Relaxed structures from a DFT study of a stack of SiO2 on Si0.5Ge0.5(001) strained to Si

They can include metastable forms and reference structures, such as a clean host or a free molecule. Learned potentials proposed many of the starting structures, and made any amorphous part.

A periodic cell (Ge44H6O69Si89), relaxed in r2SCAN:
208
Lattice="10.8886 0 0 0 10.8886 0 0.5626 0.159 30.5215" pbc="T T T"
O 2.865 8.154 0.136
O 8.379 2.663 0.253
Si 4.398 4.142 0.631
Si 1.693 7.079 0.588
Si 3.936 9.316 0.626
Si 1.318 1.235 0.708
Si 9.139 9.099 0.745
Si 7.283 1.538 0.763
Si 9.447 3.778 0.84
Si 7.501 7.345 0.759
Si 2.8 5.39 1.869
Ge 5.621 8.225 1.942
Ge 5.721 2.795 2.049
Si 8.312 5.491 1.996
Ge 0.139 8.226 1.963
Si 2.812 10.873 2.003
Si 8.28 10.816 2.117
Ge 0.106 2.629 2.176
Ge 4.206 6.76 3.306
Ge 4.218 1.384 3.36
Si 1.534 4.079 3.396
Ge 9.713 6.787 3.429
Si 1.49 9.549 3.43
Si 7.021 4.156 3.473
Si 6.879 9.549 3.484
Ge 9.621 1.26 3.559
Si 2.877 8.172 4.743
Si 2.889 2.762 4.79
Ge 5.557 5.431 4.832
Si 8.307 8.188 4.795
Si 8.322 2.761 4.856
Ge 0.172 5.393 4.852
Ge 0.146 10.805 4.93
Ge 5.532 10.894 4.871
Ge 1.55 1.379 6.225
Ge 6.964 1.392 6.248
Si 4.195 4.081 6.238
Ge 1.57 6.813 6.215
Ge 6.975 6.821 6.224
Si 4.156 9.507 6.219
Si 9.665 4.064 6.259
Si 9.612 9.481 6.274
Si 2.871 5.42 7.643
Si 8.302 5.405 7.621
Ge 0.151 8.166 7.643
Ge 5.578 8.211 7.634
Si 2.841 10.851 7.628
Si 8.291 10.863 7.645
Ge 0.162 2.74 7.667
Ge 5.586 2.771 7.659
Ge 4.182 1.355 9.017
Ge 9.651 6.764 9.033
Si 1.511 9.527 9.049
Ge 9.636 1.347 9.067
Si 1.549 4.08 9.056
Si 6.986 4.094 9.062
Ge 4.206 6.807 9.061
Si 6.95 9.547 9.055
Si 2.889 2.744 10.448
Si 8.302 8.169 10.396
Si 8.307 2.754 10.473
Ge 5.605 5.418 10.475
Ge 11.035 5.381 10.456
Si 2.856 8.208 10.453
Ge 11.026 10.842 10.479
Ge 5.554 10.891 10.45
Ge 1.542 6.78 11.847
Si 9.597 9.48 11.819
Ge 1.563 1.357 11.857
Ge 6.915 1.403 11.877
Si 4.223 4.071 11.87
Si 9.665 4.065 11.886
Ge 7.009 6.815 11.871
Si 4.171 9.571 11.859
Ge 10.961 8.116 13.212
Ge 5.589 8.246 13.203
Si 8.22 10.804 13.176
Ge 11.072 2.727 13.268
Si 2.912 5.413 13.257
Si 8.344 5.416 13.289
Si 2.867 10.888 13.325
Ge 5.563 2.794 13.376
Ge 9.605 1.246 14.505
Ge 4.272 6.849 14.627
Si 1.46 9.443 14.557
Si 1.595 4.076 14.656
Si 7.023 4.148 14.746
Si 6.916 9.54 14.676
Ge 4.175 1.394 14.827
Ge 9.645 6.778 14.763
Si 10.937 10.72 15.863
Si 8.377 2.657 15.968
Si 2.806 8.167 15.969
Ge 11.131 5.385 16.096
Ge 5.82 5.71 16.124
Si 8.27 8.236 16.084
Si 3.026 2.995 16.221
Ge 5.619 10.886 16.184
O 1.085 0.888 16.568
Si 10.083 3.606 17.249
Si 7.32 1.165 17.426
Si 4.238 4.599 17.361
Si 1.835 6.579 17.396
Si 3.979 9.599 17.365
Si 9.444 9.752 17.374
Si 0.809 1.999 17.717
O 2.303 2.652 17.712
Ge 6.951 7.183 17.778
O 3.074 5.633 17.912
O 8.417 10.927 17.919
H 3.063 10.55 18.053
O 5.023 3.97 18.643
H 9.656 3.995 18.605
O 6.819 2.007 18.732
O 1.122 7.208 18.718
O 10.005 8.96 18.701
Si 5.345 8.553 18.895
O 11.227 1.193 19.04
Si 6.334 3.404 19.391
O 7.558 4.478 19.423
Si 10.65 7.667 19.45
O 9.609 6.411 19.471
Si 8.025 6.03 19.657
O 5.946 9.849 19.733
O 4.771 7.525 20.048
Si 10.942 1.233 20.628
O 5.87 3.111 20.895
O 11.06 8.134 20.943
O 9.352 1.178 20.993
O 0.692 2.606 21.159
O 7.759 6.332 21.245
Si 5.655 10.411 21.231
O 4.664 0.793 21.293
O 0.721 10.776 21.254
O 3.278 2.979 21.516
Si 4.734 2.348 21.746
Si 4.579 7.671 21.655
O 7.057 10.897 21.845
O 1.604 4.973 21.9
Si 10.951 9.438 21.895
O 3.053 7.275 22.01
Si 8.613 0.256 22.116
Si 1.798 3.353 22.061
O 4.951 9.201 22.06
O 9.37 9.714 22.144
O 5.537 6.673 22.483
Si 7.035 6.112 22.685
Si 2.343 6.074 22.828
O 7.012 4.552 23.142
O 5.227 2.53 23.281
O 0.802 9.161 23.295
O 8.755 0.973 23.55
O 1.53 2.828 23.563
O 3.486 5.243 23.618
O 1.351 6.686 23.941
O 7.727 6.966 23.875
Si 6.226 3.504 24.11
H 1.984 3.235 24.308
Si 0.681 8.057 24.466
O 10.036 7.745 24.776
Si 8.11 1.21 25.004
O 7.227 2.566 24.961
O 5.362 4.373 25.169
Si 3.936 5.12 25.155
Si 8.597 7.216 25.217
O 7.208 10.802 25.422
O 2.768 4.2 25.816
O 4.049 6.577 25.831
O 1.383 8.607 25.796
O 9.342 1.434 26.028
O 8.734 5.809 26.026
O 7.966 8.362 26.182
O 5.449 8.834 26.203
Si 6.894 9.555 26.42
H 2.832 10.603 26.366
O 0.784 2.678 26.664
Si 4.56 7.667 26.916
Si 2.159 9.436 26.945
Si 10.179 2.231 27.149
Si 2.059 3.559 27.118
O 9.385 3.609 27.494
Si 8.992 5.188 27.5
O 3.273 8.408 27.566
O 3.148 2.616 27.845
O 5.31 4.165 27.921
O 6.929 10.174 27.924
O 5.437 6.846 28.015
O 1.649 4.773 28.092
O 1.105 9.948 28.065
O 10.209 6.035 28.19
O 5.413 1.461 28.251
O 7.628 5.355 28.346
O 10.371 1.186 28.38
Si 4.598 2.83 28.523
Si 6.042 5.458 28.599
Si 6.177 0.235 28.997
Si 0.603 5.533 29.056
Si 11.032 10.761 29.08
O 9.917 9.746 29.689
O 1.42 6.727 29.78
H 7.761 7.276 29.85
O 5.108 10.22 29.818
O 7.264 0.913 29.976
O 4.449 3.13 30.11
O 10.924 4.471 30.123
H 2.449 2.292 30.226
O 5.761 5.393 30.203
O 0.962 0.324 30.395

A periodic cell (Ge44H6O69Si89), relaxed in HSE06:
208
Lattice="10.8886 0 0 0 10.8886 0 0.5626 0.159 30.5215" pbc="T T T"
O 2.874 8.148 0.154
O 8.377 2.665 0.274
Si 4.407 4.151 0.634
Si 1.703 7.074 0.601
Si 3.942 9.309 0.642
Si 1.327 1.219 0.713
Si 7.285 1.536 0.774
Si 7.515 7.342 0.781
Si 9.15 9.101 0.756
Si 9.447 3.776 0.857
Si 2.814 5.394 1.881
Si 8.316 5.488 2.016
Ge 0.145 8.222 1.973
Ge 5.63 8.22 1.955
Si 2.808 10.857 2.017
Ge 5.718 2.792 2.054
Si 8.282 10.814 2.124
Ge 0.117 2.621 2.178
Ge 4.212 6.76 3.319
Ge 4.215 1.379 3.364
Si 1.544 4.076 3.398
Ge 9.718 6.786 3.44
Si 1.493 9.539 3.445
Si 7.02 4.152 3.482
Si 6.885 9.547 3.492
Ge 9.625 1.259 3.564
Si 2.892 2.76 4.795
Ge 5.559 5.427 4.841
Si 2.881 8.168 4.753
Si 8.31 8.188 4.8
Si 8.324 2.759 4.858
Ge 0.179 5.387 4.855
Ge 0.147 10.801 4.936
Ge 5.534 10.893 4.874
Ge 1.552 1.377 6.229
Si 4.195 4.078 6.243
Ge 1.574 6.807 6.221
Ge 6.979 6.819 6.228
Si 4.157 9.506 6.223
Ge 6.967 1.388 6.251
Si 9.667 4.061 6.259
Si 9.611 9.479 6.279
Si 2.873 5.415 7.648
Si 8.305 5.401 7.62
Ge 0.152 8.163 7.642
Ge 5.579 8.21 7.636
Si 2.842 10.847 7.63
Si 8.291 10.86 7.647
Ge 0.161 2.738 7.668
Ge 5.588 2.769 7.658
Ge 4.183 1.354 9.016
Ge 9.651 6.761 9.032
Si 1.513 9.524 9.046
Ge 9.634 1.345 9.068
Si 1.55 4.077 9.056
Si 6.989 4.092 9.059
Ge 4.206 6.806 9.063
Si 6.951 9.545 9.055
Si 2.889 2.742 10.444
Si 8.301 8.167 10.392
Ge 5.555 10.889 10.449
Si 8.305 2.753 10.472
Ge 5.607 5.415 10.47
Ge 11.036 5.38 10.454
Si 2.854 8.208 10.451
Ge 11.027 10.838 10.474
Ge 1.541 6.779 11.847
Si 9.596 9.478 11.813
Ge 1.564 1.354 11.851
Ge 6.914 1.402 11.877
Si 4.222 4.069 11.862
Si 9.662 4.065 11.88
Ge 7.009 6.814 11.866
Si 4.167 9.571 11.853
Si 2.915 5.41 13.248
Ge 10.957 8.118 13.209
Ge 5.583 8.244 13.193
Si 8.221 10.798 13.169
Ge 11.069 2.726 13.255
Si 8.342 5.413 13.28
Si 2.866 10.885 13.32
Ge 5.557 2.793 13.372
Ge 9.607 1.244 14.493
Si 1.593 4.073 14.64
Ge 4.268 6.848 14.62
Si 1.461 9.445 14.555
Si 7.019 4.149 14.734
Si 6.911 9.537 14.664
Ge 4.169 1.391 14.822
Ge 9.637 6.779 14.755
Si 8.373 2.656 15.946
Si 10.933 10.719 15.856
Si 2.804 8.165 15.963
Ge 11.131 5.383 16.072
Ge 5.819 5.712 16.115
Si 8.252 8.23 16.073
Si 3.013 2.993 16.21
Ge 5.617 10.881 16.173
O 1.071 0.872 16.589
Si 10.076 3.608 17.22
Si 4.231 4.596 17.345
Si 9.43 9.746 17.35
Si 7.319 1.166 17.407
Si 1.83 6.573 17.382
Si 3.981 9.594 17.359
Si 0.796 2.005 17.712
O 2.287 2.656 17.694
Ge 6.943 7.178 17.779
O 3.069 5.63 17.894
O 8.415 10.928 17.892
H 3.065 10.548 18.041
O 5.023 3.967 18.619
H 9.637 4.014 18.566
O 6.819 2.015 18.706
O 1.107 7.197 18.697
O 9.995 8.945 18.665
Si 5.339 8.553 18.897
O 11.212 1.236 19.051
Si 6.328 3.402 19.375
O 7.549 4.476 19.421
Si 10.641 7.667 19.429
O 9.601 6.414 19.472
Si 8.022 6.023 19.658
O 5.934 9.849 19.733
O 4.767 7.531 20.053
Si 10.933 1.254 20.637
O 5.851 3.103 20.872
O 11.059 8.155 20.911
O 9.347 1.195 21.009
O 0.682 2.619 21.183
O 7.76 6.319 21.246
Si 5.651 10.411 21.229
O 0.713 10.791 21.242
O 4.658 0.789 21.292
O 3.268 2.972 21.523
Si 4.726 2.344 21.737
Si 4.585 7.675 21.659
O 7.055 10.896 21.834
O 1.61 4.975 21.917
Si 10.946 9.449 21.871
O 3.063 7.272 22.015
Si 8.607 0.256 22.114
Si 1.796 3.356 22.076
O 4.95 9.205 22.062
O 9.367 9.719 22.12
O 5.552 6.691 22.486
Si 7.042 6.113 22.688
Si 2.345 6.083 22.837
O 6.998 4.557 23.148
O 5.229 2.528 23.264
O 0.792 9.167 23.27
O 8.745 0.948 23.557
O 1.534 2.832 23.576
O 3.483 5.256 23.633
O 1.348 6.705 23.935
O 7.75 6.957 23.875
Si 6.217 3.499 24.103
H 1.977 3.244 24.322
Si 0.682 8.079 24.453
O 10.042 7.77 24.783
O 7.221 2.56 24.945
Si 8.106 1.209 25.007
O 5.345 4.347 25.169
Si 3.933 5.116 25.165
Si 8.609 7.226 25.218
O 7.205 10.81 25.445
O 2.756 4.212 25.826
O 4.069 6.567 25.841
O 1.396 8.646 25.766
O 9.34 1.452 26.019
O 8.76 5.828 26.034
O 7.963 8.37 26.175
O 5.451 8.831 26.221
Si 6.893 9.558 26.432
H 2.847 10.619 26.391
O 0.788 2.674 26.676
Si 4.561 7.663 26.925
Si 2.162 9.444 26.94
Si 10.179 2.234 27.147
Si 2.059 3.56 27.128
O 9.393 3.616 27.492
Si 9.004 5.195 27.503
O 3.264 8.401 27.553
O 3.16 2.627 27.845
O 5.333 4.16 27.931
O 6.92 10.174 27.937
O 5.429 6.841 28.028
O 1.643 4.76 28.111
O 1.096 9.942 28.054
O 10.218 6.032 28.204
O 5.408 1.462 28.279
O 7.634 5.369 28.337
O 10.363 1.175 28.366
Si 4.604 2.837 28.532
Si 6.051 5.459 28.604
Si 6.177 0.235 29.015
Si 0.606 5.528 29.073
Si 11.032 10.758 29.073
O 9.928 9.746 29.701
O 1.434 6.711 29.798
O 5.116 10.221 29.843
H 7.781 7.261 29.874
O 7.266 0.912 29.988
O 4.438 3.155 30.111
O 10.916 4.48 30.143
O 5.78 5.391 30.207
H 2.498 2.268 30.252
O 0.971 0.333 30.375
